Relaxed structures: Pt2PdF9

One point defect at a time was put into Pt2PdF9: F vacancy (next to 2 Pt); Pt vacancy; Pt interstitial. The perfect cell has 36 atoms. Its lattice was held, and the atoms relaxed.

Pt2PdF9 (P321), relaxed in r2SCAN:
{"group": "P321", "cell": {"a": 5.216, "c": 7.431}, "sites": [["F", "3f", 0, 0.6404, 0.5], ["F", "6g", 0.0639, 0.3441, 0.1913], ["Pd", "1a", 0, 0, 0], ["Pt", "2d", "1/3", "2/3", 0.3457]]}

A neutral F vacancy (next to 2 Pt) in Pt2PdF9 (P321), 36-atom cell, relaxed in PBEsol:
35
Lattice="-5.3214 0 -7.2852 2.6607 4.6085 -7.2852 2.6607 -4.6085 -7.2852" pbc="T T T"
F -1.124 1.303 -15.951
F 1.555 0.378 -15.923
F -0.19 -1.604 -15.685
Pd -0.084 -0.035 -14.541
F -2.786 -3.018 -13.419
F -0.552 1.554 -13.286
F -1.064 4.19 -13.265
F 4.202 -1.199 -13.161
F 1.631 -0.326 -13.159
F -1.048 -1.001 -12.864
Pt -0.032 3.023 -12.106
Pt 2.654 -1.528 -12.035
Pt -2.713 -1.361 -11.946
F -1.737 2.724 -11.037
F 0.975 -1.726 -10.915
F 3.329 0.027 -10.89
F 0.976 1.701 -10.934
F -1.799 -2.716 -10.775
Pt -2.665 1.343 -9.911
Pt -0.055 -3.067 -9.789
Pt 2.646 1.574 -9.791
F -1.031 0.959 -8.938
F 1.55 -3.45 -8.754
F -3.67 0.155 -8.772
F -0.418 -1.587 -8.573
F 1.684 0.362 -8.617
F 2.08 3.05 -8.639
Pd 2.63 -4.585 -7.318
Pd 0 0.025 -7.277
F -1.12 -1.205 -5.906
F -0.513 1.616 -5.94
F 1.64 -0.17 -5.849
F 0.865 -1.663 -3.713
F -2.115 -0.033 -3.684
F 0.938 1.682 -3.615

A neutral Pt vacancy in Pt2PdF9 (P321), 36-atom cell, relaxed in PBEsol:
{"group": "R3", "cell": {"a": 9.217, "c": 21.856}, "sites": [["F", "9b", 0.0118, 0.8348, 0.7112], ["F", "9b", 0.0745, 0.2153, 0.5014], ["F", "9b", 0.0864, 0.2007, 0.169], ["F", "9b", 0.0913, 0.2309, 0.8394], ["F", "9b", 0.1844, 0.4018, 0.6048], ["F", "9b", 0.1862, 0.1265, 0.059], ["F", "9b", 0.1913, 0.1382, 0.4011], ["F", "9b", 0.1997, 0.7903, 0.2689], ["F", "9b", 0.2018, 0.4171, 0.9438], ["Pd", "9b", 0, 0.6695, 0.3309], ["Pt", "3a", 0, 0, 0.1133], ["Pt", "3a", 0, 0, 0.4528], ["Pt", "9b", 0.0003, 0.3223, 0.2214]]}

A neutral Pt vacancy in Pt2PdF9 (P321), 36-atom cell, relaxed in r2SCAN:
{"group": "R3", "cell": {"a": 9.035, "c": 22.294}, "sites": [["F", "9b", 0.0273, 0.8366, 0.2851], ["F", "9b", 0.0646, 0.8739, 0.9389], ["F", "9b", 0.0721, 0.5198, 0.7279], ["F", "9b", 0.0794, 0.8814, 0.597], ["F", "9b", 0.0868, 0.5494, 0.0672], ["F", "9b", 0.0919, 0.5351, 0.393], ["F", "9b", 0.2003, 0.4398, 0.8265], ["F", "9b", 0.2059, 0.4483, 0.165], ["F", "9b", 0.2078, 0.0893, 0.8332], ["Pd", "9b", 0.0232, 0.6754, 0.3355], ["Pt", "3a", 0, 0, 0.5464], ["Pt", "3a", 0, 0, 0.8869], ["Pt", "9b", 0.006, 0.3388, 0.4466]]}

A neutral Pt interstitial in Pt2PdF9 (P321), 36-atom cell, relaxed in PBEsol:
37
Lattice="-5.3214 0 -7.2852 2.6607 4.6085 -7.2852 2.6607 -4.6085 -7.2852" pbc="T T T"
F -0.451 -1.502 -16.146
F -1.296 1.961 -15.705
F 2.18 0.157 -15.645
Pd 0.324 0.919 -15.558
F -0.881 4.003 -13.383
F -2.119 1.203 -13.283
F -1.044 -1.433 -13.179
F 4.125 -1.002 -13.204
F -3.103 -3.181 -13.073
Pt -0.353 0.565 -13.102
F 1.586 -0.042 -12.999
Pt 0.068 2.856 -12.16
Pt -2.654 -1.614 -12.032
Pt 2.636 -1.431 -11.986
F -1.584 2.85 -11.014
F 0.86 -1.756 -10.922
F -1.947 -0.087 -10.877
F 0.978 1.575 -10.875
F 3.29 0.068 -10.688
F -1.673 -3.094 -10.348
Pt -2.632 1.547 -9.863
Pt 0.222 -3.141 -9.674
Pt 2.585 1.715 -9.73
F 1.949 -3.185 -8.833
F 1.952 3.292 -8.777
F -3.644 0.37 -8.695
F -1.109 1.252 -8.678
F -0.292 -1.663 -8.487
F 1.56 0.608 -8.503
Pd -5.276 -0.004 -7.29
Pd -0.064 0.072 -7.222
F 1.391 -0.664 -6.105
F -1.027 -1.498 -5.953
F -0.489 1.726 -5.96
F 1.071 1.74 -3.796
F 0.975 -1.65 -3.681
F -1.933 0.041 -3.68
